Crystal record: Nb3Mo4Cu (I4/mmm)

Nb3Mo4Cu was built from Nb3Ru4Cu (I4/mmm; itself a constructed crystal) by replacing Ru by Mo.

Method
The geometry is from r2SCAN (our DFT code, 500 eV cutoff) under symmetry constraints. Values from the hybrid HSE06 (our DFT code), PBEsol (our DFT code) and the machine-learned potential MACE-MPA-0 follow a separate relaxation.

Computing times, on virtual CPUs of a shared Intel Xeon server
Method | k-points | One run
r2SCAN (our DFT code) | 9×9×9 | 3.4 min on 1 CPU
PBEsol (our DFT code) | 9×9×9 | 87 s on 1 CPU
MS-B86bl (VASP) | 9×9×9 | not given
r2SCAN (our DFT code, second run) | 9×9×9 | 2.9 min on 1 CPU
HSE06 (our DFT code) | 7×7×7 | 1.8 min on 8 CPUs
HSE12 (our DFT code) | 7×7×7 | 2.3 min on 8 CPUs
MACE-MPA-0 | n/a | under 1 s on 1 CPU
One run is the wall time to compute the 8-atom cell from scratch, at fixed geometry with those k-points, plus any analysis of its bands, orbitals and charges, which differs between methods.

HSE06 tends to make a metal's bands too wide and its moments too large, so a GGA is often nearer to measurement. The density of states is a broadened average over interpolated bands, and can be 20% or more from the value at the Fermi level itself.

Structure
Tetragonal, I4/mmm (No. 139), with a = 4.502 Å, c = 12.703 Å
Cu 2b (0, 0, 1/2)
Nb 2a (0, 0, 0), 4e (0, 0, 0.2501)
Mo 8g (0, 1/2, 0.1249)

Stability
At 0 K, r2SCAN finds no imaginary vibration at the zone centre. In r2SCAN it is unstable against its elements.

Properties
Property | r2SCAN | HSE06 | PBEsol | MACE-MPA-0
Formation energy (eV/atom) | 0.140 | 0.182 | 0.132 | 0.112
Volume per atom (Å³) | 16.09 | 15.92 | 15.73 | 16.40
Bulk modulus (GPa) | n/a | 220 | 220 | 215
Density of states at E_F (states/eV per atom) | 0.88 | 0.73 | 0.90 | n/a
Shear modulus (GPa) | n/a | 50 | 63 | 51
Debye temperature from elasticity (K) | n/a | 309 | 342 | 313
Highest phonon at Γ (cm⁻¹) | 251 | 257 | 253 | 237

It has no band gap in r2SCAN, and the states at the Fermi level are mainly Mo d and Nb d. It has none in HSE06 or HSE12 either.